Relaxed surfaces of TbLuBr3 (Pbam)

Miller indices refer to the conventional cell with roughly a = 13.2 Å, b = 13.4 Å, c = 3.9 Å. A slab's termination, or an adsorbate's site, needn't be the most stable one. Unless it was free, the lattice is the bulk crystal's, which may come from another functional.

A (110) slab (24 Br, 8 Lu and 8 Tb atoms), relaxed in r2SCAN+rVV10:
40
Lattice="3.8572 0 0 0 18.6273 0 0 0 33.5261" pbc="T T F"
Br 0 17.372 7.661
Br 1.929 7.676 9.099
Br 1.929 1.877 9.608
Lu 1.929 17.784 9.609
Br 1.929 11.397 9.906
Tb 0 9.296 10.595
Br 1.929 15.266 10.652
Br 0 4.602 11.059
Lu 1.929 6.552 11.627
Tb 0 1.301 11.746
Tb 0 16.619 12.409
Lu 1.929 11.369 12.665
Br 0 13.345 13.125
Br 1.929 2.66 13.528
Tb 0 8.588 13.875
Br 1.929 6.411 14.328
Lu 1.929 0.126 14.485
Br 1.929 16.047 14.572
Br 1.929 10.384 15.184
Br 0 0.575 16.511
Br 0 7.874 17.015
Br 1.929 16.692 18.343
Lu 1.929 8.323 19.041
Br 1.929 11.028 18.954
Br 1.929 2.038 19.198
Tb 0 18.488 19.651
Br 1.929 5.788 19.999
Br 0 13.731 20.401
Lu 1.929 15.707 20.861
Tb 0 10.456 21.117
Tb 0 7.147 21.78
Lu 1.929 1.897 21.899
Br 0 3.846 22.467
Br 1.929 11.81 22.874
Tb 0 17.78 22.932
Br 1.929 15.679 23.621
Br 1.929 6.571 23.918
Lu 1.929 9.291 23.917
Br 1.929 0.773 24.427
Br 0 9.704 25.866

A (010) slab (12 Br, 4 Lu and 4 Tb atoms), relaxed in r2SCAN+rVV10:
20
Lattice="3.8572 0 0 0 13.0486 0 0 0 28.6981" pbc="T T F"
Br 1.929 6.615 7.714
Br 0 10.262 8.51
Lu 1.929 8.617 9.633
Tb 0 5.648 9.696
Br 1.929 3.433 9.819
Br 1.929 9.678 12.138
Lu 1.929 4.472 12.375
Tb 0 7.486 12.474
Br 0 2.721 13.442
Br 1.929 12.831 14.332
Br 1.929 6.307 14.366
Br 0 9.246 15.256
Tb 0 0.962 16.224
Lu 1.929 10.996 16.323
Br 1.929 3.154 16.56
Br 1.929 9.957 18.879
Tb 0 12.172 19.002
Lu 1.929 2.093 19.065
Br 0 3.737 20.188
Br 1.929 0.091 20.984

A (100) slab (12 Br, 4 Lu and 4 Tb atoms), relaxed in r2SCAN+rVV10:
20
Lattice="3.8572 0 0 0 13.2933 0 0 0 29.4678" pbc="T T F"
Br 0 2.428 7.682
Br 1.929 12.076 8.392
Lu 1.929 1.379 9.369
Tb 0 11.966 10.589
Br 1.929 3.337 11.257
Br 1.929 9.971 11.572
Tb 0 1.451 12.427
Lu 1.929 11.928 13.515
Br 0 4.182 14.224
Br 1.929 1.099 14.637
Br 1.929 7.746 14.831
Br 0 10.828 15.244
Lu 1.929 5.282 15.953
Tb 0 8.098 17.041
Br 1.929 3.324 17.896
Br 1.929 9.983 18.211
Tb 0 5.319 18.879
Lu 1.929 8.025 20.099
Br 1.929 5.43 21.076
Br 0 9.075 21.785

A (120) slab (24 Br, 8 Lu and 8 Tb atoms), relaxed in r2SCAN+rVV10 with the first 24 atoms held:
40
Lattice="3.8572 0 0 0 29.2878 0 0 0 31.0511" pbc="T T F"
Br 1.929 8.904 12.035
Br 1.929 23.746 12.136
Tb 0 4.102 12.43
Tb 0 25.852 12.855
Br 0 14.964 13.613
Lu 1.929 6.795 13.733
Br 0 1.246 14.084
Lu 1.929 28.489 14.267
Br 1.929 18.563 14.455
Br 1.929 4.25 14.652
Lu 1.929 23.612 14.84
Br 0 21.568 15.022
Lu 1.929 16.019 15.374
Br 0 7.85 15.494
Tb 0 26.25 16.252
Tb 0 18.712 16.677
Br 1.929 28.356 16.971
Br 1.929 13.91 17.072
Br 1.929 24.366 17.439
Br 1.929 10.075 17.591
Br 1.929 20.531 17.958
Br 1.929 6.085 18.058
Tb 0 15.729 18.353
Tb 0 8.191 18.777
Br 0 3.509 7.636
Br 1.929 7.103 8.635
Lu 1.929 4.436 9.397
Tb 0 7.029 10.835
Br 1.929 2.312 11.11
Br 1.929 27.665 11.608
Lu 1.929 18.448 19.714
Br 0 12.853 20.051
Lu 1.929 10.829 20.201
Br 1.929 15.873 20.57
Lu 1.929 5.889 20.775
Br 0 3.907 21.019
Br 0 19.459 21.43
Tb 0 8.561 22.071
Br 1.929 10.59 22.957
Br 1.929 6.795 23.395

A (201) slab (48 Br, 16 Lu and 16 Tb atoms), relaxed in r2SCAN+rVV10:
80
Lattice="13.2933 0 0 0 15.1584 0 0 0 28.4658" pbc="T T F"
Br 3.288 0.919 7.445
Br 3.359 8.498 7.445
Br 4.038 4.541 7.711
Br 2.609 12.12 7.711
Br 7.553 6.194 8.507
Br 12.387 13.773 8.507
Tb 1.685 2.89 8.767
Lu 4.967 6.881 8.807
Tb 4.961 10.469 8.767
Lu 1.68 14.46 8.807
Br 1.179 5.765 9.387
Br 5.468 13.344 9.387
Tb 12.181 1.222 9.626
Tb 7.759 8.801 9.626
Lu 12.1 4.677 9.979
Lu 7.839 12.257 9.979
Br 10.801 7.098 10.467
Br 9.139 14.677 10.467
Br 10.08 3.043 10.68
Br 9.86 10.622 10.68
Br 3.444 2.819 11.087
Br 3.202 10.398 11.087
Br 4.211 6.276 11.352
Br 2.436 13.855 11.352
Lu 1.446 1.257 12.037
Lu 5.201 8.836 12.037
Tb 1.451 4.735 12.18
Tb 5.196 12.314 12.18
Br 12.257 0.229 12.405
Br 7.683 7.808 12.405
Br 5.553 0.065 12.64
Br 1.093 7.644 12.64
Tb 11.885 3.067 13.061
Lu 11.908 6.669 13.106
Tb 8.055 10.646 13.061
Lu 8.032 14.248 13.106
Br 9.154 1.548 13.866
Br 10.786 9.127 13.866
Br 9.942 5.063 14.021
Br 9.998 12.642 14.021
Br 3.351 4.752 14.445
Br 3.295 12.331 14.445
Br 2.507 0.688 14.6
Br 4.14 8.267 14.6
Lu 1.385 3.146 15.36
Tb 1.408 6.748 15.405
Lu 5.261 10.725 15.36
Tb 5.239 14.327 15.405
Br 12.2 2.171 15.826
Br 7.74 9.75 15.826
Br 5.611 2.007 16.061
Br 1.036 9.586 16.061
Tb 11.842 5.08 16.285
Tb 8.098 12.659 16.285
Lu 8.092 0.978 16.429
Lu 11.848 8.558 16.429
Br 9.082 3.539 17.114
Br 10.858 11.118 17.114
Br 9.849 6.996 17.379
Br 10.091 14.575 17.379
Br 3.213 6.772 17.786
Br 3.434 14.351 17.786
Br 2.492 2.717 17.999
Br 4.155 10.296 17.999
Lu 1.193 5.137 18.486
Lu 5.454 12.717 18.486
Tb 5.534 1.014 18.84
Tb 1.113 8.593 18.84
Br 12.114 4.05 19.078
Br 7.826 11.629 19.078
Lu 8.326 2.934 19.659
Tb 11.608 6.925 19.699
Lu 11.614 10.513 19.659
Tb 8.332 14.504 19.699
Br 5.74 3.621 19.959
Br 0.906 11.2 19.959
Br 9.255 5.274 20.755
Br 10.685 12.853 20.755
Br 9.934 1.317 21.021
Br 10.006 8.896 21.021

A (210) slab (24 Br, 8 Lu and 8 Tb atoms), relaxed in r2SCAN+rVV10 with the first 26 atoms held:
40
Lattice="3.8572 0 0 0 29.6161 0 0 0 31.9581" pbc="T T F"
Tb 0 25.127 12.39
Br 0 28.405 12.78
Br 0 12.034 13.547
Tb 0 3.517 13.616
Br 1.929 5.736 13.797
Br 1.929 20.522 13.808
Lu 1.929 0.534 13.86
Br 1.929 25.815 14.506
Lu 1.929 23.109 14.6
Lu 1.929 11.821 15.588
Br 1.929 9.115 15.682
Lu 1.929 4.78 16.328
Br 1.929 14.408 16.38
Br 1.929 29.194 16.391
Tb 0 1.797 16.572
Br 0 22.896 16.641
Br 0 6.525 17.408
Br 1.929 19.946 17.634
Tb 0 9.802 17.798
Tb 0 13.194 18.247
Br 1.929 3.051 18.411
Br 0 16.471 18.637
Tb 0 21.2 19.473
Br 1.929 8.588 19.665
Lu 1.929 18.216 19.717
Br 1.929 23.419 19.654
Br 0 23.866 7.714
Lu 1.929 23.691 9.691
Br 1.929 20.93 9.988
Br 1.929 26.29 10.502
Br 1.929 2.364 11.752
Tb 0 21.82 11.993
Br 1.929 13.879 20.361
Lu 1.929 11.165 20.527
Lu 1.929 22.509 22.222
Br 1.929 17.319 22.327
Tb 0 19.535 22.34
Br 0 10.916 22.501
Br 0 24.206 23.261
Br 1.929 20.619 24.254

A (311) slab (48 Br, 16 Lu and 16 Tb atoms), relaxed in r2SCAN+rVV10:
80
Lattice="13.8416 0 0 -3.2246 17.1396 0 0 0 27.8271" pbc="T T F"
Br -0.329 13.872 7.506
Br 0.163 6.403 8.547
Br 3.587 1.882 8.722
Br 0.697 10.14 8.668
Tb 0.808 16.057 8.925
Br 10.474 3.958 9.015
Br 11.218 11.166 9.382
Br 7.331 11.979 9.386
Tb 12.246 8.448 9.52
Lu 1.096 12.775 9.538
Lu 8.938 9.782 9.679
Br 0.131 2.466 9.924
Lu 5.881 1.538 10.124
Tb 9.423 6.353 10.058
Lu 12.715 4.805 10.214
Br 7.013 7.935 10.162
Br 6.764 4.223 10.413
Br 3.576 12.286 10.388
Br -1.737 16.241 10.448
Tb 3.386 15.15 10.618
Br 7.909 0.53 11.561
Tb 2.654 1.553 11.551
Br 2.631 4.502 11.645
Br -0.308 12.472 11.865
Br -0.431 8.931 12.106
Br 10.04 13.465 12.104
Lu 7.703 12.103 12.183
Br 6.095 14.413 12.179
Lu 0.084 15.248 12.206
Tb 10.958 10.651 12.333
Lu 5.045 4.019 12.788
Lu 11.444 7.218 12.837
Br -0.882 4.816 12.888
Br 9.131 5.79 12.889
Tb 8.208 8.621 12.855
Br 5.806 10.331 12.906
Tb 5.443 0.563 13.337
Br 5.63 6.72 13.275
Br 2.492 14.765 13.377
Br 0.448 1.555 13.468
Br 6.945 2.923 14.359
Tb 1.95 3.915 14.49
Br 1.676 6.852 14.45
Br -1.462 14.897 14.552
Br -1.638 11.286 14.921
Br 8.878 15.827 14.938
Br 5.05 16.801 14.939
Lu 2.348 0.458 15.039
Tb 9.801 12.996 14.972
Lu 6.566 14.399 14.99
Tb 7.051 10.965 15.494
Lu 4.084 6.369 15.621
Br 11.915 7.204 15.648
Lu 10.307 9.514 15.644
Br 7.969 8.152 15.723
Br 4.599 12.686 15.721
Br 4.476 9.144 15.962
Br 1.537 17.115 16.182
Tb 4.738 2.924 16.276
Br -0.516 3.947 16.267
Tb 0.782 6.466 17.209
Br 0.629 0.255 17.414
Br 5.905 5.376 17.379
Br 0.592 9.331 17.439
Lu 5.294 16.812 17.613
Lu 1.512 2.939 17.703
Br 10.997 13.682 17.665
Tb 8.586 15.264 17.769
Br 7.262 2.011 17.904
Lu 9.071 11.835 18.148
Lu 3.072 8.842 18.289
Tb 5.763 13.169 18.308
Br 10.679 9.638 18.441
Br 6.792 10.451 18.445
Br 10.76 0.52 18.812
Tb 3.36 5.56 18.902
Br 3.806 2.595 19.106
Br 3.471 11.477 19.159
Br 4.005 15.214 19.28
Br 4.497 7.745 20.321

A (311) slab (48 Br, 16 Lu and 16 Tb atoms), relaxed in r2SCAN+rVV10:
80
Lattice="13.8416 0 0 -3.2246 17.1396 0 0 0 27.8271" pbc="T T F"
Br -0.265 13.854 7.488
Br 0.746 10.138 8.643
Br 3.595 1.859 8.71
Br 0.467 6.426 8.808
Tb 0.796 16.061 8.911
Br 10.42 3.769 9.254
Br 11.275 11.126 9.405
Br 7.374 11.995 9.383
Tb -1.557 8.354 9.474
Lu 8.969 9.775 9.637
Lu 1.095 12.73 9.551
Br 0.175 2.471 9.908
Tb 9.566 6.361 9.983
Lu 5.883 1.541 10.129
Br 7.079 7.911 10.146
Lu 12.714 4.822 10.191
Br 3.602 12.307 10.347
Br 6.695 4.212 10.403
Br -1.733 16.223 10.442
Tb 3.387 15.16 10.633
Tb 2.651 1.55 11.545
Br 7.906 0.527 11.566
Br 2.644 4.492 11.649
Br -0.272 12.447 11.891
Br -0.441 8.908 12.088
Br 10.085 13.425 12.129
Lu 7.722 12.109 12.181
Br 6.11 14.419 12.151
Lu 0.084 15.241 12.209
Tb 10.955 10.597 12.328
Lu 5.048 4.012 12.79
Br 9.128 5.792 12.829
Tb 8.219 8.597 12.828
Br -0.848 4.811 12.876
Lu 11.458 7.182 12.858
Br 5.837 10.323 12.909
Tb 5.448 0.561 13.35
Br 5.626 6.721 13.267
Br 2.492 14.758 13.378
Br 0.446 1.551 13.46
Br 6.947 2.927 14.367
Br 1.676 6.859 14.449
Tb 1.945 3.917 14.477
Br -1.458 14.895 14.56
Br -1.669 11.294 14.919
Lu 2.345 0.465 15.037
Tb 9.791 13.02 14.999
Lu 6.552 14.435 14.969
Br 8.882 15.824 14.998
Br 5.016 16.806 14.951
Tb 7.054 11.02 15.499
Lu 4.084 6.376 15.618
Lu 10.288 9.508 15.646
Br 11.9 7.198 15.676
Br 7.924 8.191 15.698
Br 4.609 12.709 15.739
Br 4.44 9.169 15.936
Br 1.524 17.125 16.178
Tb 4.742 2.927 16.282
Br -0.513 3.95 16.261
Tb 0.781 6.457 17.195
Br 0.698 0.265 17.424
Br 5.901 5.394 17.385
Br 0.565 9.31 17.48
Lu 5.296 16.794 17.637
Lu 1.509 2.936 17.698
Br 10.93 13.706 17.681
Tb 8.444 15.256 17.844
Br 7.217 2.007 17.919
Lu 9.04 11.841 18.19
Lu 3.073 8.887 18.276
Br 10.635 9.622 18.444
Br 6.735 10.491 18.422
Tb 5.725 13.263 18.353
Br 10.814 0.709 18.573
Tb 3.372 5.556 18.917
Br 3.701 15.191 19.019
Br 3.798 2.618 19.117
Br 3.422 11.479 19.184
Br 4.433 7.763 20.339

A (021) slab (48 Br, 16 Lu and 16 Tb atoms), relaxed in r2SCAN+rVV10:
80
Lattice="13.0486 0 0 0 15.3696 0 0 0 29.8367" pbc="T T F"
Br 3.475 1.909 7.472
Br 3.049 9.594 7.472
Br 2.783 5.883 7.826
Br 3.741 13.567 7.826
Lu 4.19 3.9 9.07
Lu 2.334 11.585 9.07
Tb 5.301 0.496 9.174
Tb 1.223 8.18 9.174
Br 6.432 5.369 9.251
Br 0.092 13.054 9.251
Br 12.962 5.616 9.918
Br 6.611 13.301 9.918
Tb 7.239 2.938 10.476
Tb 12.334 10.623 10.476
Lu 11.238 7.37 10.95
Lu 8.335 15.054 10.95
Br 3.299 7.547 11.141
Br 3.225 15.232 11.141
Br 2.669 3.934 11.319
Br 3.856 11.619 11.319
Br 9.342 5.476 11.741
Br 10.23 13.16 11.741
Br 9.564 1.853 11.973
Br 10.009 9.538 11.973
Lu 4.404 1.976 12.358
Lu 2.12 9.661 12.358
Tb 1.006 6.371 12.619
Tb 5.518 14.056 12.619
Br 6.278 3.782 13.123
Br 0.246 11.467 13.123
Br 12.818 3.736 13.269
Br 6.755 11.421 13.269
Tb 7.429 1.202 13.96
Tb 12.143 8.886 13.96
Lu 10.968 5.49 14.141
Lu 8.605 13.175 14.141
Br 3.184 5.669 14.491
Br 3.34 13.354 14.491
Br 2.687 2.039 14.609
Br 3.837 9.724 14.609
Br 9.211 3.591 15.227
Br 10.362 11.276 15.227
Br 9.864 7.646 15.346
Br 9.709 15.331 15.346
Lu 4.444 0.14 15.696
Lu 2.08 7.825 15.696
Tb 0.905 4.429 15.876
Tb 5.619 12.114 15.876
Br 6.294 1.894 16.568
Br 0.23 9.579 16.568
Br 12.802 1.848 16.713
Br 6.771 9.533 16.713
Tb 12.042 6.944 17.217
Tb 7.531 14.629 17.217
Lu 10.929 3.654 17.479
Lu 8.644 11.339 17.479
Br 3.04 3.777 17.864
Br 3.484 11.462 17.864
Br 2.818 0.155 18.095
Br 3.706 7.839 18.095
Br 9.193 1.696 18.517
Br 10.38 9.381 18.517
Br 9.75 5.768 18.696
Br 9.823 13.453 18.696
Lu 1.81 5.945 18.887
Lu 4.714 13.63 18.887
Tb 0.714 2.693 19.361
Tb 5.81 10.377 19.361
Br 6.437 0.014 19.919
Br 0.087 7.699 19.919
Br 12.956 0.261 20.586
Br 6.617 7.946 20.586
Tb 11.825 5.135 20.663
Tb 7.748 12.819 20.663
Lu 10.714 1.73 20.766
Lu 8.858 9.415 20.766
Br 10.265 7.433 22.01
Br 9.308 15.117 22.01
Br 9.999 3.722 22.364
Br 9.574 11.406 22.364

A (131) slab (48 Br, 16 Lu and 16 Tb atoms), relaxed in r2SCAN+rVV10:
80
Lattice="13.6067 0 0 3.2802 17.3162 0 0 0 29.53" pbc="T T F"
Br 3.097 2.582 7.555
Br 2.71 6.531 8.509
Br 2.987 10.335 8.56
Tb 4.266 0.869 9.497
Lu 3.543 4.162 9.709
Br 7.92 15.222 9.68
Br 12.937 6.371 9.767
Tb 14.716 8.656 9.898
Br 14.23 13.528 10.229
Br 4.609 13.703 10.158
Br 1.556 0.062 10.421
Lu 2.699 11.905 10.671
Br 9.046 6.643 10.762
Lu 11.282 8.224 10.766
Br 5.526 5.352 11.017
Tb 12.765 11.329 11.234
Br 1.414 4.054 11.4
Lu 9.611 16.314 11.5
Tb 5.98 2.587 11.627
Br 10.097 10.404 11.858
Br 2.583 7.497 12.102
Br 10.944 13.926 12.237
Tb 6.253 15.47 12.15
Lu 2.527 1.667 12.387
Br 11.721 4.072 12.569
Br 7.004 12.684 12.691
Tb 13.462 6.492 12.753
Br 3.71 11.246 13.075
Br 7.59 0.638 13.213
Lu 10.005 6.006 13.337
Lu 15.018 9.592 13.35
Br 3.695 14.95 13.502
Br 7.849 4.218 13.596
Br 4.304 2.947 13.986
Tb 11.632 9.107 14.101
Br 13.316 11.584 14.068
Br 0.354 1.697 14.196
Lu 8.811 13.927 14.263
Tb 4.85 0.062 14.36
Br 8.916 8.104 14.65
Br 1.411 5.194 14.88
Tb 5.476 13.237 15.17
Br 9.973 11.602 15.335
Lu 4.796 16.688 15.268
Tb 12.301 4.192 15.429
Br 10.617 1.715 15.462
Br 6.023 10.352 15.544
Br 2.478 9.081 15.935
Br 9.912 15.665 16.028
Lu 8.915 3.706 16.18
Lu 13.928 7.293 16.193
Br 2.736 12.661 16.317
Br 6.616 2.053 16.455
Br 3.323 0.614 16.839
Tb 10.472 6.807 16.777
Br 12.213 9.227 16.961
Lu 7.8 11.632 17.143
Br 16.269 16.689 17.293
Br 7.744 5.802 17.428
Tb 7.353 15.145 17.38
Br 13.836 2.895 17.672
Tb 4.347 10.712 17.903
Lu 3.996 14.301 18.03
Br 8.913 9.245 18.13
Tb 11.168 1.969 18.296
Br 4.8 7.947 18.513
Lu 12.652 5.074 18.764
Br 1.28 6.655 18.768
Lu 7.627 1.394 18.859
Br 8.771 13.237 19.109
Br 12.984 17.087 19.301
Br 8.998 16.912 19.372
Tb 9.217 4.643 19.632
Br 10.996 6.928 19.763
Lu 6.784 9.137 19.821
Br 5.687 15.393 19.85
Tb 6.061 12.429 20.033
Br 7.34 2.964 20.97
Br 7.617 6.768 21.021
Br 7.23 10.717 21.975

A (131) slab (72 Br, 24 Lu and 24 Tb atoms), relaxed in r2SCAN+rVV10:
120
Lattice="13.6067 0 0 3.2802 17.3162 0 0 0 35.2092" pbc="T T F"
Br 3.208 2.618 7.536
Br 2.707 6.534 8.512
Br 2.948 10.356 8.516
Tb 4.331 0.879 9.478
Lu 3.591 4.183 9.714
Br 7.954 15.227 9.654
Br 12.925 6.375 9.786
Tb 14.679 8.688 9.855
Br 4.59 13.706 10.083
Br 14.161 13.542 10.182
Br 1.614 0.086 10.373
Lu 2.651 11.943 10.617
Br 9.046 6.597 10.846
Lu 11.248 8.213 10.787
Br 5.542 5.355 11.079
Tb 12.737 11.326 11.218
Br 1.45 4.063 11.381
Lu 9.634 16.295 11.505
Tb 6.026 2.575 11.652
Br 10.071 10.376 11.907
Br 2.551 7.529 12.054
Tb 6.272 15.474 12.109
Br 10.905 13.88 12.251
Lu 2.576 1.674 12.364
Br 11.774 4.098 12.631
Br 6.955 12.658 12.637
Tb 13.463 6.52 12.754
Br 3.697 11.248 13.005
Br 7.616 0.594 13.238
Lu 14.995 9.623 13.32
Lu 10.018 5.978 13.432
Br 3.673 14.948 13.389
Br 7.872 4.182 13.657
Br 4.347 2.921 14.009
Br 0.405 1.721 14.142
Tb 11.617 9.101 14.132
Br 13.259 11.573 14.073
Lu 8.735 13.871 14.252
Tb 4.879 0.046 14.371
Br 8.941 8.065 14.774
Br 1.414 5.203 14.853
Tb 5.351 13.183 15.084
Lu 4.786 16.671 15.168
Br 10.681 1.74 15.424
Br 9.893 11.568 15.388
Tb 12.333 4.183 15.517
Br 5.906 10.314 15.55
Br 2.526 9.03 15.826
Br 9.807 15.575 16.054
Lu 13.931 7.304 16.172
Br 2.677 12.631 16.234
Lu 8.913 3.608 16.255
Br 6.696 1.897 16.549
Br 3.303 0.567 16.796
Tb 10.516 6.733 16.894
Br 12.177 9.195 16.999
Br 16.215 16.672 16.952
Lu 7.683 11.53 17.172
Tb 7.17 15.052 17.273
Br 13.907 2.846 17.631
Br 7.84 5.712 17.578
Tb 4.25 10.822 17.936
Lu 3.737 14.344 18.037
Br 12.85 16.679 18.21
Tb 11.23 1.825 18.315
Br 8.811 9.202 18.257
Br 4.836 7.991 18.413
Br 1.443 6.661 18.661
Lu 7.815 1.254 19.037
Lu 12.834 4.95 18.954
Br 8.743 13.243 18.975
Br 15.22 10.299 19.155
Br 8.894 16.844 19.383
Tb 9.413 4.375 19.692
Br 5.514 15.56 19.659
Br 11.066 6.818 19.785
Br 15.134 14.306 19.821
Lu 6.634 9.203 20.041
Tb 6.069 12.691 20.126
Br 12.805 0.493 20.435
Br 6.726 3.355 20.356
Tb 3.261 8.512 20.838
Lu 2.685 12.003 20.957
Br 7.735 6.837 21.067
Br 11.767 14.301 21.136
Tb 13.41 16.773 21.077
Br 3.793 5.637 21.201
Br 13.875 4.376 21.552
Lu 11.729 2.58 21.777
Br 7.747 10.926 21.82
Lu 10.032 16.251 21.889
Br 14.13 7.964 21.971
Br 7.723 14.626 22.205
Tb 8.283 2.038 22.455
Br 9.972 4.46 22.578
Br 4.465 13.217 22.572
Lu 5.564 6.884 22.845
Br 14.121 11.994 22.958
Tb 5.147 10.4 23.1
Br 5.589 1.029 23.155
Br 14.956 15.498 23.303
Tb 2.114 5.983 23.558
Lu 15.393 9.579 23.704
Br 6.69 4.495 23.828
Tb 12.29 14.548 23.991
Br 2.598 3.203 24.13
Lu 10.498 0.345 24.422
Br 12.701 1.961 24.364
Lu 8.769 13.931 24.592
Br 6.525 8.472 24.836
Br 10.865 12.332 25.028
Br 6.83 12.169 25.126
Br 8.822 2.183 25.423
Tb 10.347 17.187 25.354
Lu 4.549 4.375 25.495
Br 3.466 10.647 25.555
Tb 3.808 7.679 25.731
Br 5.433 2.024 26.697
Br 8.472 15.519 26.693
Br 4.931 5.94 27.674

A (211) slab (48 Br, 16 Lu and 16 Tb atoms), relaxed in r2SCAN+rVV10 with the first 33 atoms held:
80
Lattice="13.8416 0 0 -2.1497 15.0052 0 0 0 29.7387" pbc="T T F"
Br 7.664 0.696 12.009
Lu 2.388 9.197 12.35
Br 7.951 4.281 12.379
Br 8.261 8.438 12.431
Br 6.9 11.787 12.385
Tb 1.792 12.704 12.469
Br 3.707 0.572 13.068
Br 4.76 8.573 13.496
Br 0.206 0.707 14.133
Tb 4.526 11.446 14.095
Br 0.516 4.865 14.185
Br -0.582 12.364 14.179
Lu 3.93 14.954 14.214
Br 10.09 1.68 14.569
Lu 12.463 2.984 14.62
Br 0.803 8.449 14.555
Tb 11.984 6.508 14.769
Tb 9.25 4.467 15.016
Br 6.589 2.525 15.23
Lu 8.771 7.991 15.164
Br 11.144 9.294 15.216
Br 6.876 6.11 15.6
Lu 1.313 11.026 15.571
Br 5.825 13.616 15.606
Br 7.187 10.267 15.652
Tb 0.717 14.533 15.69
Br 2.632 2.401 16.289
Br 3.685 10.402 16.717
Tb 3.451 13.275 17.316
Lu 5.005 1.777 17.435
Br 12.973 2.536 17.354
Br -0.558 6.694 17.406
Br -1.657 14.193 17.4
Br 2.028 1.262 6.907
Br 10.343 13.667 7.17
Br 2.062 8.874 7.393
Br 0.356 12.278 7.633
Br 2.759 4.932 7.95
Tb 0.359 3.009 8.386
Lu -1.224 14.333 8.365
Tb 11.35 0.787 8.674
Br -0.594 5.728 8.816
Br 6.813 13.886 8.805
Lu 10.945 4.316 8.911
Br 9.005 2.474 9.14
Br 9.463 6.615 9.153
Lu 3.23 7.322 9.212
Tb 2.785 10.927 9.239
Br 5.836 7.056 9.646
Br 2.67 13.811 9.86
Tb 5.489 9.633 10.843
Br 0.475 10.517 10.942
Lu 5.1 13.142 10.864
Br 1.636 3.059 10.983
Br -0.902 13.859 11.003
Lu 13.54 1.216 11.417
Br 1.87 6.579 11.425
Br 9.069 14.844 11.423
Tb 13.05 4.676 11.597
Tb 10.297 2.611 11.834
Lu 9.829 6.166 11.92
Br 12.206 7.467 12.011
Lu 11.373 4.839 17.72
Br 9.036 3.513 17.844
Br -0.313 10.266 17.892
Tb 10.864 8.335 18.009
Tb 8.207 6.343 18.245
Lu 7.665 9.845 18.281
Br 5.606 4.305 18.616
Lu 0.294 12.894 18.691
Tb 1.717 1.402 18.899
Br 6.132 11.958 18.929
Br 6.779 0.394 18.966
Br 10.022 10.876 19.04
Br 6.093 7.945 19.319
Br 1.357 4.208 19.852
Br 2.573 12.316 20.028
Tb 4.222 0.224 20.45
Lu 3.791 3.356 20.478
Br 5.212 2.161 22.405

A (221) slab (48 Br, 16 Lu and 16 Tb atoms), relaxed in r2SCAN+rVV10 with the first 27 atoms held:
80
Lattice="15.1584 0 0 3.9259 14.8597 0 0 0 28.7738" pbc="T T F"
Br 7.347 3.995 12.173
Br 9.501 11.374 12.274
Br 10.835 14.784 12.354
Tb 4.47 4.036 12.796
Lu 16.072 3.92 12.892
Lu 4.43 0.553 13.535
Tb 0.874 0.437 13.631
Br 13.593 4.549 14.073
Br 14.927 7.958 14.153
Br 13.154 0.478 14.254
Tb 12.049 7.435 14.494
Br 16.451 11.742 14.546
Br 10.086 5.242 14.606
Br 2.507 5.264 14.617
Lu 8.492 7.428 14.645
Lu 13.972 10.42 14.752
Br 4.8 12.585 14.78
Br 12.379 12.607 14.791
Br 6.014 6.106 14.851
Tb 10.416 10.414 14.903
Br 5.384 2.511 15.143
Br 7.538 9.89 15.244
Br 8.872 13.3 15.324
Tb 2.507 2.552 15.766
Lu 14.109 2.436 15.862
Lu 6.393 13.929 16.505
Tb 17.995 13.813 16.601
Br 3.05 11.424 7.316
Br 12.255 0.256 7.899
Tb 5.031 3.799 7.885
Br 2.113 3.545 8.186
Br 2.343 7.705 8.181
Br 4.783 0.955 8.635
Tb 15.958 10.304 8.632
Br 5.054 14.742 8.577
Br 13.963 8.175 8.66
Br 9.995 9.017 8.847
Lu 12.412 10.358 8.888
Tb 14.188 13.437 9.031
Lu 17.922 13.447 9.02
Br 8.754 1.221 9.136
Br 11.349 12.791 9.301
Lu 2.802 5.562 9.899
Tb 6.326 5.593 10.07
Lu 6.468 2.024 10.509
Tb 2.835 1.972 10.594
Br 15.484 6.046 11.139
Br 15.106 1.964 11.283
Br 16.876 9.467 11.256
Br 11.999 6.711 11.642
Lu 10.452 8.92 11.643
Tb 14 8.889 11.565
Br 4.345 6.843 11.737
Br 18.419 13.15 11.657
Br 7.959 7.585 11.771
Lu 15.859 11.907 11.804
Br 6.761 14.119 11.767
Br 14.326 14.137 11.84
Tb 12.359 11.912 11.971
Br 11.643 3.098 17.185
Br 12.931 6.456 17.163
Br 15.12 13.864 17.397
Lu 6.493 5.943 17.51
Tb 10.023 5.978 17.484
Br 14.421 10.16 17.545
Br 15.724 3.737 17.638
Lu 11.984 8.945 17.575
Br 10.386 11.1 17.808
Br 4.177 4.629 17.881
Tb 8.442 8.852 17.879
Br 17.998 11.133 17.888
Br 8.136 3.916 18.11
Br 3.375 1.041 18.152
Br 6.918 11.816 18.398
Lu 12.419 0.941 18.675
Tb 0.515 1.026 18.74
Br 5.799 8.217 18.757
Lu 4.464 12.662 19.257
Br 13.724 2.172 20.632
Br 5.217 14.377 21.143
